Relaxed structures: Pnma CaZrO3(100) on I-42d CuInSe2(110)

2 cells of CaZrO3(100) on 2 of CuInSe2(110), with [010] along [1-10]; the film is strained by +4.2% and +2.3% in the plane and −2.2% along its normal. The learned potential PET-MAD placed the film on the substrate, for up to three pairs of terminations. DFT then relaxed up to 6 Å on each side of the interface, with the rest of the substrate held and the rest of the film rigid, and the same atoms of each slab alone.

The interface (28 Ca, 22 Cu, 22 In, 84 O, 44 Se and 28 Zr atoms), relaxed in r2SCAN+rVV10:
228
Lattice="4.7131 6.689 0 -9.4933 6.689 0 0 0 56" pbc="T T F"
Se -6.941 7.616 7.492
Se 0.162 7.616 7.492
Se -2.388 4.078 7.659
Se -4.778 10.767 7.659
In -9.012 6.515 8.363
In -1.908 6.515 8.363
Cu -6.826 9.763 8.38
Cu 0.277 9.763 8.38
Cu -6.184 6.815 9.601
Cu 0.919 6.815 9.601
Se -5.91 4.343 9.704
Se 1.193 4.343 9.704
In -1.187 3.265 9.806
In -3.577 9.954 9.806
Se -3.761 7.378 9.936
Se 3.342 7.378 9.936
Se -7.209 7.451 11.704
Se -0.106 7.451 11.704
In -4.744 3.377 11.828
In 2.359 3.377 11.828
Cu -2.399 6.683 11.811
Cu 4.705 6.683 11.811
Se -2.302 4.273 11.962
Se -4.692 10.962 11.962
Se -1.115 0.937 13.753
Se -3.506 7.626 13.753
Cu -1.195 3.345 13.876
In -5.942 6.689 13.876
In 1.161 6.689 13.876
Cu -3.585 10.034 13.876
Se 1.099 4.08 14
Se -1.291 10.769 14
Se -2.453 4.08 15.798
Se -4.843 10.769 15.798
In 0 0 15.922
Cu -4.747 3.344 15.922
Cu 2.357 3.344 15.922
In -2.39 6.689 15.922
Se -7.057 7.626 16.045
Se 0.046 7.626 16.045
Se -5.862 4.282 17.844
Se 1.241 4.282 17.844
In -1.195 3.345 17.968
Cu -5.942 6.689 17.968
Cu 1.161 6.689 17.968
In -3.585 10.034 17.968
Se -3.648 7.424 18.091
Se 3.455 7.424 18.091
Se -7.199 7.424 19.89
Se -0.096 7.424 19.89
Cu 0 0 20.013
In -4.747 3.344 20.013
In 2.357 3.344 20.013
Cu -2.39 6.689 20.013
Se -2.31 4.282 20.137
Se -4.701 10.971 20.137
Se -1.115 0.937 21.935
Se -3.506 7.626 21.935
Cu -1.195 3.345 22.059
In -5.942 6.689 22.059
In 1.161 6.689 22.059
Cu -3.585 10.034 22.059
Se 1.099 4.08 22.182
Se -1.291 10.769 22.182
Se -2.483 4.078 23.946
Se -4.863 10.763 23.963
Cu 2.348 3.34 24.097
In -2.379 6.692 24.11
Cu -0.046 10.005 24.091
In -4.779 13.373 24.11
Se -7.056 7.636 24.23
Se 0.063 7.62 24.254
Se -5.915 4.355 25.936
Se 1.2 4.379 25.949
In -1.161 3.272 26.031
In -3.579 9.99 26.087
Cu -5.904 6.765 26.159
Cu 1.172 6.795 26.246
Se -3.591 7.406 26.309
Se 3.516 7.381 26.324
In -7.208 9.895 27.949
In -0.024 10.008 27.962
Se -2.288 4.234 28.165
Cu -9.326 6.666 28.241
Cu -2.265 6.673 28.222
Se -7.004 7.368 28.214
Se 0.064 7.436 28.303
Se -4.725 10.874 28.284
O 1.38 3.766 29.753
O -5.526 4.028 29.77
O -0.78 0.645 29.869
O -3.35 7.058 29.864
Ca -1.336 8.26 30.741
Ca 3.455 5.016 30.756
Ca -3.361 4.826 30.924
Zr 0.099 4.763 30.938
Ca -8.161 8.063 30.898
Zr -4.645 8.086 30.899
Zr 2.503 8.16 30.91
Zr -2.247 11.507 30.94
O -1.446 3.399 31.149
O 1.553 6.277 31.236
O -6.176 6.71 31.227
O -3.192 9.635 31.199
O -1.317 6.146 31.737
O 0.68 9.054 31.723
O -6.087 9.524 31.71
O -4.029 12.387 31.731
O -1.264 1.053 32.637
O 0.814 3.978 32.611
O -6.016 4.38 32.629
O -3.912 7.356 32.629
O -3.047 4.525 33.396
O -7.791 7.86 33.402
Ca 1.397 6.407 33.532
Ca -3.36 9.735 33.514
Zr -2.248 6.449 33.594
Zr -6.982 9.783 33.564
Zr 0.127 9.799 33.568
Zr -4.623 13.157 33.589
Ca -1.072 3.119 33.743
Ca -5.806 6.471 33.729
O 3.276 5.069 33.783
O -1.469 8.412 33.799
O -0.583 5.805 34.686
O 1.293 8.465 34.683
O -5.333 9.141 34.678
O -3.47 11.801 34.688
O -0.564 0.803 35.277
O 1.291 3.434 35.278
O -5.31 4.148 35.277
O -3.456 6.778 35.278
O -1.539 3.461 36.184
O -6.286 6.805 36.184
Ca -1.045 8.119 36.167
Ca -5.792 11.464 36.167
Zr 0.117 4.793 36.395
Zr -4.63 8.138 36.395
Zr 2.475 8.138 36.395
Zr -2.272 11.483 36.395
Ca -3.469 4.814 36.623
O 1.774 6.128 36.606
Ca -8.215 8.159 36.623
O -2.972 9.473 36.606
O -1.055 6.157 37.514
O 0.798 8.787 37.511
O -5.802 9.502 37.514
O -3.949 12.132 37.511
O -1.037 1.14 38.093
O 0.813 3.769 38.096
O -5.784 4.484 38.093
O -3.933 7.113 38.096
O -2.955 4.457 39.002
Ca 1.26 6.486 38.985
O -7.702 7.801 39.002
Ca -3.486 9.831 38.985
Zr -2.255 6.467 39.212
Zr -7.002 9.812 39.212
Zr 0.101 9.81 39.214
Zr -4.645 13.155 39.214
Ca -1.027 3.101 39.44
O 3.191 5.134 39.425
Ca -5.774 6.446 39.44
O -1.556 8.478 39.425
O -0.58 5.822 40.331
O 1.275 8.448 40.329
O -5.327 9.166 40.331
O -3.472 11.793 40.329
O -0.564 0.803 40.914
O 1.291 3.434 40.915
O -5.31 4.148 40.914
O -3.456 6.778 40.915
O -1.539 3.461 41.821
O -6.286 6.805 41.821
Ca -1.045 8.119 41.804
Ca -5.792 11.464 41.804
Zr 0.117 4.793 42.032
Zr -4.63 8.138 42.032
Zr 2.475 8.138 42.032
Zr -2.272 11.483 42.032
O 1.774 6.128 42.243
O -2.972 9.473 42.243
Ca -3.469 4.814 42.259
Ca -8.215 8.159 42.259
O 0.798 8.787 43.148
O -3.949 12.132 43.148
O -1.055 6.157 43.151
O -5.802 9.502 43.151
O -1.034 1.127 43.731
O 0.826 3.77 43.733
O -5.78 4.472 43.731
O -3.921 7.114 43.733
Ca 1.264 6.488 44.536
Ca -3.483 9.832 44.536
O -2.99 4.482 44.677
O -7.736 7.826 44.677
Zr -2.289 6.502 44.891
Zr -7.036 9.847 44.891
Zr 0.057 9.832 44.892
Zr -4.69 13.177 44.892
Ca -1.077 3.133 45.004
Ca -5.823 6.478 45.004
O 3.215 5.115 45.083
O -1.532 8.46 45.083
O -0.502 5.682 45.795
O 1.433 8.425 45.793
O -5.248 9.026 45.795
O -3.314 11.769 45.793
O -0.496 0.668 46.656
O 1.44 3.416 46.654
O -5.242 4.013 46.656
O -3.306 6.761 46.654
O -1.336 3.317 47.379
O -6.083 6.661 47.379
Zr 0.058 4.95 47.536
Zr 2.307 8.144 47.535
Zr -4.689 8.295 47.536
Zr -2.439 11.488 47.535
Ca -1.129 8.175 47.682
Ca -5.875 11.52 47.682
Ca -3.222 4.646 47.793
Ca -7.969 7.991 47.793
O 1.761 6.139 47.859
O -2.985 9.483 47.859
O -1.273 5.949 48.51
O 0.917 9.059 48.509
O -6.02 9.294 48.51
O -3.829 12.404 48.509

The strained slab of Pnma CaZrO3(100) alone (28 Ca, 84 O and 28 Zr atoms), relaxed in r2SCAN+rVV10:
140
Lattice="4.7131 6.689 0 -9.4933 6.689 0 0 0 32" pbc="T T F"
O -0.696 0.531 6.696
O 1.5 3.645 6.697
O -5.439 3.877 6.698
O -3.247 6.993 6.695
O -1.532 3.452 7.349
O -6.279 6.797 7.348
Ca 3.45 4.947 7.429
Ca -1.297 8.291 7.429
Ca -3.389 4.768 7.559
Ca -8.14 8.106 7.559
Zr 0.173 4.638 7.678
Zr -4.575 7.984 7.678
Zr 2.637 8.137 7.677
Zr -2.108 11.482 7.677
O 1.566 6.274 7.831
O -3.18 9.62 7.83
O -1.21 6.163 8.559
O 0.736 8.919 8.561
O -5.952 9.509 8.561
O -4.01 12.268 8.56
O -1.172 1.17 9.405
O 0.739 3.882 9.406
O -5.921 4.514 9.406
O -4.008 7.225 9.404
O -2.977 4.47 10.149
O -7.722 7.814 10.149
Ca 1.306 6.459 10.202
Ca -3.442 9.803 10.201
Zr -2.221 6.429 10.328
Zr -6.967 9.773 10.328
Zr 0.146 9.788 10.326
Zr -4.6 13.133 10.327
O 3.222 5.108 10.52
O -1.525 8.452 10.52
Ca -1.026 3.096 10.687
Ca -5.772 6.44 10.687
O -0.587 5.817 11.477
O 1.272 8.457 11.478
O -5.334 9.162 11.478
O -3.475 11.801 11.477
O -0.561 0.799 12.066
O 1.294 3.43 12.067
O -5.307 4.144 12.066
O -3.453 6.774 12.067
O -1.536 3.457 12.973
O -6.283 6.801 12.973
Ca -1.043 8.115 12.956
Ca -5.789 11.46 12.956
Zr 0.12 4.789 13.184
Zr -4.627 8.134 13.184
Zr 2.477 8.134 13.184
Zr -2.269 11.478 13.184
Ca -3.466 4.81 13.411
O 1.777 6.124 13.395
Ca -8.213 8.155 13.411
O -2.97 9.469 13.395
O -1.052 6.153 14.302
O 0.801 8.783 14.3
O -5.799 9.498 14.302
O -3.946 12.128 14.3
O -1.035 1.136 14.882
O 0.816 3.765 14.884
O -5.781 4.48 14.882
O -3.931 7.109 14.884
O -2.953 4.453 15.79
Ca 1.263 6.482 15.773
O -7.699 7.797 15.79
Ca -3.484 9.827 15.773
Zr -2.253 6.463 16.001
Zr -6.999 9.808 16.001
Zr 0.104 9.806 16.002
Zr -4.643 13.151 16.002
Ca -1.025 3.097 16.229
O 3.193 5.129 16.214
Ca -5.771 6.441 16.229
O -1.554 8.474 16.214
O -0.578 5.818 17.12
O 1.277 8.444 17.117
O -5.324 9.162 17.12
O -3.47 11.788 17.117
O -0.561 0.799 17.702
O 1.294 3.43 17.703
O -5.307 4.144 17.702
O -3.453 6.774 17.703
O -1.536 3.457 18.61
O -6.283 6.801 18.61
Ca -1.043 8.115 18.592
Ca -5.789 11.46 18.592
Zr 0.12 4.789 18.82
Zr -4.627 8.134 18.82
Zr 2.477 8.134 18.82
Zr -2.269 11.478 18.82
Ca -3.466 4.81 19.048
O 1.777 6.124 19.031
Ca -8.213 8.155 19.048
O -2.97 9.469 19.031
O -1.052 6.153 19.939
O 0.801 8.783 19.936
O -5.799 9.498 19.939
O -3.946 12.128 19.936
O -1.031 1.123 20.52
O 0.829 3.765 20.521
O -5.778 4.468 20.52
O -3.918 7.11 20.521
Ca 1.266 6.484 21.324
Ca -3.48 9.828 21.324
O -2.987 4.478 21.466
O -7.734 7.822 21.466
Zr -2.287 6.498 21.679
Zr -7.033 9.843 21.679
Zr 0.06 9.828 21.681
Zr -4.687 13.172 21.681
Ca -1.074 3.129 21.793
Ca -5.821 6.474 21.793
O 3.218 5.111 21.872
O -1.529 8.456 21.872
O -0.499 5.678 22.584
O 1.435 8.42 22.581
O -5.246 9.022 22.584
O -3.311 11.765 22.581
O -0.493 0.664 23.444
O 1.443 3.412 23.443
O -5.24 4.009 23.444
O -3.304 6.757 23.443
O -1.334 3.313 24.168
O -6.08 6.657 24.168
Zr 0.06 4.946 24.325
Zr 2.31 8.139 24.323
Zr -4.686 8.291 24.325
Zr -2.437 11.484 24.323
Ca -1.126 8.171 24.471
Ca -5.873 11.515 24.471
Ca -3.22 4.642 24.581
O 1.764 6.135 24.647
Ca -7.966 7.986 24.581
O -2.983 9.479 24.647
O -1.271 5.945 25.298
O 0.92 9.055 25.297
O -6.017 9.29 25.298
O -3.827 12.4 25.297
